Relaxed structures from a DFT study of the gas-phase ligand exchange MoO2(acac)2 + AlH3 → MoH(O)2(acac) + AlH2(acac); acac: acetylacetonate

They can include metastable forms and fragments. Learned potentials proposed many of the starting structures.

A free molecule (10 C, 14 H, 1 Mo and 6 O atoms, singlet), relaxed in ωB97X-D3(BJ):
31
pbc="F F F"
Mo -1.58 0.582 1.258
C -0.302 -0.666 -2.914
H -1.099 -0.189 -3.505
H -0.032 -1.626 -3.372
H 0.564 0.012 -2.927
C -0.781 -0.813 -1.491
O -1.044 0.251 -0.877
C -0.923 -2.108 -0.925
H -0.667 -2.974 -1.534
C -1.444 -2.329 0.341
C -1.656 -3.724 0.861
H -1.066 -3.852 1.781
H -2.715 -3.849 1.131
H -1.369 -4.489 0.127
O -1.799 -1.407 1.172
C 0.561 4.132 0.026
H -0.141 4.306 -0.804
H 0.236 4.762 0.868
H 1.575 4.417 -0.28
C 0.475 2.688 0.436
O -0.704 2.328 0.823
C 1.589 1.864 0.396
H 2.532 2.29 0.053
C 1.578 0.518 0.851
C 2.859 -0.279 0.863
H 2.699 -1.211 0.301
H 3.088 -0.56 1.903
H 3.707 0.274 0.438
O 0.55 -0.07 1.268
O -3.123 1.034 0.81
O -1.566 0.69 2.924

A free molecule (5 C, 8 H, 1 Mo and 4 O atoms, singlet), relaxed in ωB97X-D3(BJ):
18
pbc="F F F"
Mo 1.13 -0.834 -2.063
C -0.792 2.631 -0.05
H -1.264 2.841 0.919
H 0.062 3.308 -0.202
H -1.509 2.825 -0.863
C -0.31 1.211 -0.158
O 0.251 0.914 -1.267
C -0.482 0.314 0.906
H -0.971 0.654 1.818
C -0.037 -1.006 0.822
C -0.216 -1.97 1.959
H -0.721 -1.51 2.817
H 0.772 -2.346 2.266
H -0.798 -2.835 1.604
O 0.547 -1.488 -0.211
H 1.22 0.381 -3.247
O 0.348 -1.945 -3.036
O 2.771 -1.147 -2.015

The products' complex (1 Al, 10 C, 17 H, 1 Mo and 6 O atoms, singlet), relaxed in ωB97X-D3(BJ):
35
pbc="F F F"
Mo -1.13 2.261 0.094
C 3.169 2.761 -0.923
H 3.79 2.508 -1.792
H 3.509 2.19 -0.046
H 3.284 3.829 -0.682
C 1.71 2.469 -1.151
O 0.933 2.783 -0.204
C 1.281 1.91 -2.379
H 2.027 1.654 -3.13
C -0.06 1.815 -2.713
C -0.517 1.378 -4.073
H -1.127 0.468 -3.958
H -1.166 2.156 -4.504
H 0.325 1.179 -4.748
O -1.023 2.114 -1.9
C 1.264 -3.768 0.72
H 2.144 -3.212 0.363
H 0.926 -4.411 -0.107
H 1.543 -4.39 1.58
C 0.17 -2.787 1.049
O -0.206 -2.033 0.1
C -0.387 -2.743 2.343
H -0.013 -3.426 3.106
C -1.43 -1.871 2.665
C -2.042 -1.87 4.038
H -1.945 -0.862 4.468
H -1.575 -2.606 4.706
H -3.118 -2.082 3.946
O -1.941 -1.03 1.842
O -2.395 1.126 0.419
O -1.649 3.808 0.456
Al -1.472 -0.621 0.12
H -2.367 -1.073 -1.11
H -0.342 1.94 1.552
H -0.17 0.434 -0.145

The products' complex (1 Al, 10 C, 17 H, 1 Mo and 6 O atoms, singlet), relaxed in ωB97X-V:
35
pbc="F F F"
Mo -1.113 2.225 0.087
C 3.179 2.756 -0.948
H 3.8 2.52 -1.823
H 3.523 2.172 -0.08
H 3.29 3.821 -0.689
C 1.72 2.463 -1.178
O 0.946 2.742 -0.217
C 1.285 1.944 -2.423
H 2.026 1.72 -3.191
C -0.061 1.853 -2.746
C -0.531 1.465 -4.117
H -1.144 0.553 -4.032
H -1.182 2.261 -4.514
H 0.305 1.29 -4.807
O -1.016 2.113 -1.91
C 1.293 -3.766 0.779
H 2.172 -3.196 0.436
H 0.978 -4.412 -0.056
H 1.57 -4.386 1.643
C 0.181 -2.801 1.094
O -0.196 -2.056 0.136
C -0.391 -2.76 2.382
H -0.017 -3.433 3.154
C -1.449 -1.896 2.685
C -2.077 -1.889 4.05
H -1.994 -0.875 4.474
H -1.613 -2.616 4.731
H -3.152 -2.109 3.948
O -1.959 -1.067 1.849
O -2.385 1.094 0.412
O -1.611 3.775 0.474
Al -1.485 -0.668 0.124
H -2.383 -1.142 -1.097
H -0.316 1.89 1.537
H -0.19 0.415 -0.17

The reactants' complex (1 Al, 10 C, 17 H, 1 Mo and 6 O atoms, singlet), relaxed in ωB97X-D3(BJ):
35
pbc="F F F"
Mo -1.292 0.965 0.559
C -2.355 -3.182 0.451
H -1.665 -3.339 1.296
H -2.302 -4.025 -0.249
H -3.369 -3.104 0.871
C -1.99 -1.883 -0.197
O -2.079 -0.858 0.583
C -1.611 -1.793 -1.532
H -1.594 -2.698 -2.136
C -1.35 -0.551 -2.146
C -1.11 -0.464 -3.628
H -1.846 0.227 -4.067
H -0.112 -0.03 -3.799
H -1.177 -1.441 -4.121
O -1.317 0.551 -1.516
C 1.679 3.965 -0.036
H 1.259 4.404 -0.954
H 1.268 4.529 0.816
H 2.773 4.061 -0.045
C 1.244 2.534 0.072
O -0.064 2.393 0.051
C 2.139 1.501 0.173
H 3.202 1.742 0.19
C 1.757 0.12 0.24
C 2.821 -0.932 0.354
H 2.463 -1.877 -0.077
H 2.987 -1.087 1.433
H 3.767 -0.621 -0.108
O 0.564 -0.258 0.226
O -2.681 1.867 0.513
O -0.88 0.858 2.233
Al 0.079 -0.238 3.486
H -0.39 -1.711 3.027
H -0.431 0.27 4.914
H 1.613 0.105 3.127

The reactants' complex (1 Al, 10 C, 17 H, 1 Mo and 6 O atoms, singlet), relaxed in ωB97X-V:
35
pbc="F F F"
Mo -1.284 0.946 0.57
C -2.352 -3.205 0.429
H -1.666 -3.373 1.276
H -2.3 -4.044 -0.278
H -3.368 -3.125 0.846
C -1.98 -1.902 -0.211
O -2.056 -0.884 0.582
C -1.61 -1.801 -1.548
H -1.602 -2.701 -2.163
C -1.345 -0.553 -2.15
C -1.11 -0.446 -3.631
H -1.849 0.25 -4.059
H -0.113 -0.008 -3.801
H -1.179 -1.418 -4.138
O -1.306 0.542 -1.505
C 1.669 3.969 -0.054
H 1.228 4.403 -0.966
H 1.269 4.532 0.805
H 2.762 4.072 -0.084
C 1.243 2.534 0.064
O -0.063 2.385 0.069
C 2.148 1.505 0.149
H 3.211 1.75 0.146
C 1.768 0.124 0.229
C 2.829 -0.931 0.338
H 2.472 -1.872 -0.105
H 2.989 -1.1 1.418
H 3.781 -0.618 -0.115
O 0.572 -0.252 0.231
O -2.679 1.84 0.522
O -0.877 0.831 2.245
Al 0.065 -0.215 3.566
H -0.448 -1.697 3.184
H -0.424 0.39 4.964
H 1.606 0.072 3.174

The products' complex (1 Al, 10 C, 17 H, 1 Mo and 6 O atoms, singlet), relaxed in ωB97X-D3(BJ):
35
pbc="F F F"
Mo 1.708 1.611 0.954
C -3.139 -2.49 -0.574
H -3.727 -3.23 -0.014
H -3.753 -2.064 -1.382
H -2.276 -2.985 -1.045
C -2.641 -1.37 0.3
O -1.958 -0.471 -0.282
C -2.94 -1.349 1.677
H -3.535 -2.156 2.103
C -2.519 -0.305 2.504
C -2.879 -0.281 3.963
H -3.481 -1.148 4.262
H -3.431 0.647 4.177
H -1.951 -0.25 4.556
O -1.816 0.69 2.102
C 3.798 -1.612 -1.282
H 3.3 -2.415 -0.718
H 3.871 -1.894 -2.34
H 4.806 -1.492 -0.858
C 3.028 -0.334 -1.077
O 2.956 0.078 0.116
C 2.469 0.344 -2.187
H 2.567 -0.097 -3.178
C 1.934 1.618 -2.075
C 1.491 2.407 -3.271
H 0.416 2.625 -3.163
H 1.669 1.869 -4.21
H 2.021 3.371 -3.284
O 1.793 2.237 -0.947
O 2.926 2.389 1.794
O 0.171 2.256 1.419
Al -1.095 1.047 0.457
H 1.555 0.268 1.966
H 0.374 0.319 0.021
H -1.711 2.167 -0.485

The products' complex (1 Al, 10 C, 17 H, 1 Mo and 6 O atoms, singlet), relaxed in ωB97X-V:
35
pbc="F F F"
Mo 1.682 1.586 0.936
C -3.129 -2.542 -0.527
H -3.713 -3.282 0.038
H -3.741 -2.135 -1.347
H -2.255 -3.032 -0.985
C -2.653 -1.404 0.335
O -1.977 -0.503 -0.256
C -2.961 -1.366 1.711
H -3.548 -2.174 2.148
C -2.553 -0.303 2.523
C -2.915 -0.257 3.981
H -3.51 -1.126 4.294
H -3.479 0.67 4.177
H -1.989 -0.204 4.575
O -1.859 0.693 2.104
C 3.799 -1.612 -1.312
H 3.289 -2.421 -0.765
H 3.893 -1.884 -2.372
H 4.8 -1.499 -0.867
C 3.03 -0.334 -1.108
O 2.925 0.058 0.091
C 2.508 0.37 -2.221
H 2.635 -0.05 -3.22
C 1.972 1.643 -2.095
C 1.571 2.465 -3.284
H 0.496 2.696 -3.203
H 1.77 1.947 -4.232
H 2.115 3.423 -3.261
O 1.797 2.235 -0.956
O 2.906 2.337 1.793
O 0.145 2.238 1.403
Al -1.143 1.042 0.454
H 1.519 0.233 1.934
H 0.353 0.339 0
H -1.781 2.152 -0.486
